Relaxed structures: Im-3m Mo(100) on P-6m2 MoP(10-10)

1 cell of Mo(100) on 1 of MoP(10-10), with [010] along [0001]; the film is strained by +2.5% and +1.0% in the plane and −1.1% along its normal. The learned potential PET-MAD placed the film on the substrate, for up to three pairs of terminations. DFT then relaxed up to 6 Å on each side of the interface, with the rest of the substrate held and the rest of the film rigid, and the same atoms of each slab alone.

The interface (Mo13P5), relaxed in r2SCAN+rVV10:
18
Lattice="3.18 0 0 0 3.2292 0 0 0 38.4" pbc="T T F"
Mo 3.179 3.227 7.003
P 1.589 1.611 7.707
Mo 3.179 1.614 9.611
P 1.587 0.001 10.537
Mo 0 0 12.403
P 1.59 1.615 13.335
Mo 0 1.615 15.19
P 1.59 0 16.131
Mo 0 0.001 17.981
P 1.59 1.615 18.959
Mo 0 1.617 20.786
Mo 1.589 0.004 22.282
Mo 3.179 1.619 23.849
Mo 1.588 0.005 25.36
Mo 3.178 1.62 26.951
Mo 1.59 0.007 28.462
Mo 0.001 1.621 30.107
Mo 1.597 0.012 31.417

The strained slab of Im-3m Mo(100) alone (Mo8), relaxed in r2SCAN+rVV10:
8
Lattice="3.18 0 0 0 3.2292 0 0 0 24" pbc="T T F"
Mo 0.002 1.629 6.748
Mo 1.588 0.012 8.087
Mo 3.178 1.627 9.704
Mo 1.586 0.011 11.207
Mo 3.176 1.626 12.791
Mo 1.588 0.014 14.303
Mo 3.179 1.628 15.947
Mo 1.594 0.018 17.258
